Relaxed crystal structures

RbMn4O8 (C2/m), relaxed in r2SCAN:
{"group": "C2/m", "cell": {"a": 13.887, "b": 2.925, "c": 9.723, "beta": 134.52}, "sites": [["Rb", "2a", 0, 0, 0], ["Mn", "4i", 0.1495, 0, 0.4841], ["Mn", "4i", 0.3335, 0, 0.1811], ["O", "4i", 0.0414, 0, 0.7064], ["O", "4i", 0.2975, 0, 0.9531], ["O", "4i", 0.3352, 0, 0.3763], ["O", "4i", 0.3467, 0, 0.6411]]}

RbCoO2 (I-42d), relaxed in r2SCAN:
{"group": "I-42d", "cell": {"a": 5.915, "c": 7.259}, "sites": [["Co", "4a", 0, 0, 0], ["Rb", "4b", 0, 0, 0.5], ["O", "8d", 0.103, 0.25, 0.125]]}

Rb2CoMnO4 (I-4), relaxed in r2SCAN+U:
{"group": "I-4", "cell": {"a": 5.99, "c": 7.127}, "sites": [["Mn", "2a", 0, 0, 0], ["Co", "2c", 0, 0.5, 0.25], ["Rb", "2b", 0, 0, 0.5], ["Rb", "2d", 0, 0.5, 0.75], ["O", "8g", 0.1114, 0.2519, 0.1216]]}

MnFeO3 (R3), relaxed in r2SCAN:
{"group": "R3", "cell": {"a": 4.985, "c": 27.632}, "sites": [["Mn", "3a", 0, 0, 0.0735], ["Fe", "3a", 0, 0, 0.1763], ["Fe", "3a", 0, 0, 0.3156], ["Mn", "3a", 0, 0, 0.4167], ["Fe", "3a", 0, 0, 0.5685], ["Fe", "3a", 0, 0, 0.6715], ["Mn", "3a", 0, 0, 0.8166], ["Mn", "3a", 0, 0, 0.9212], ["O", "9b", 0.6854, -0.0269, 0.1165], ["O", "9b", 0.314, 1.0138, 0.3737], ["O", "9b", 0.6912, -0.0043, 0.6216], ["O", "9b", 0.3117, 0.0014, 0.8709]]}

MnFeO3 (P1), relaxed in r2SCAN:
{"group": "P1", "cell": {"a": 4.983, "b": 5.462, "c": 7.362, "alpha": 85.04, "beta": 91.69, "gamma": 88.25}, "sites": [["Mn", "1a", 0, 0.312, 0.156], ["Mn", "1a", 0.0011, 0.3209, 0.6641], ["Mn", "1a", 0.0006, 0.7183, 0.3595], ["Mn", "1a", 0.5091, 0.2142, 0.8555], ["Fe", "1a", 0.5015, 0.7997, 0.6504], ["Fe", "1a", 0.4936, 0.8117, 0.1518], ["Fe", "1a", 0.0018, 0.7324, 0.8645], ["Fe", "1a", 0.5038, 0.2223, 0.3728], ["O", "1a", 0.2915, 0.5179, 0.2619], ["O", "1a", 0.8481, 0.3496, 0.4282], ["O", "1a", 0.8454, 0.6554, 0.1105], ["O", "1a", 0.8015, 0.0259, 0.7668], ["O", "1a", 0.3476, 0.8515, 0.9117], ["O", "1a", 0.3464, 0.1713, 0.6112], ["O", "1a", 0.7061, 0.517, 0.7584], ["O", "1a", 0.1492, 0.6777, 0.5979], ["O", "1a", 0.1716, 0.3605, 0.8995], ["O", "1a", 0.193, 0.0264, 0.252], ["O", "1a", 0.6593, 0.1718, 0.1025], ["O", "1a", 0.6643, 0.8566, 0.4099]]}

MnFeO3 (P1), relaxed in r2SCAN:
{"group": "P1", "cell": {"a": 5.09, "b": 5.402, "c": 7.296, "alpha": 83.34, "beta": 90.46, "gamma": 90.99}, "sites": [["Mn", "1a", 0.492, 0.197, 0.351], ["Mn", "1a", 0.9947, 0.3103, 0.6566], ["Mn", "1a", 0.9877, 0.6993, 0.35], ["Mn", "1a", 0.4949, 0.2012, 0.8475], ["Fe", "1a", 0.4906, 0.7811, 0.646], ["Fe", "1a", 0.4935, 0.784, 0.1483], ["Fe", "1a", 0.9926, 0.7274, 0.857], ["Fe", "1a", -0.0059, 0.2852, 0.1431], ["O", "1a", 0.3031, 0.4887, 0.2493], ["O", "1a", 0.8446, 0.3617, 0.4154], ["O", "1a", 0.8386, 0.6577, 0.1033], ["O", "1a", 0.8074, 0.0109, 0.7455], ["O", "1a", 0.3474, 0.8516, 0.9041], ["O", "1a", 0.337, 0.172, 0.6016], ["O", "1a", 0.6878, 0.4973, 0.7552], ["O", "1a", 0.1391, 0.6567, 0.5954], ["O", "1a", 0.1408, 0.3455, 0.8978], ["O", "1a", 0.1746, -0.0096, 0.2522], ["O", "1a", 0.6395, 0.1609, 0.0965], ["O", "1a", 0.6364, 0.8613, 0.4044]]}
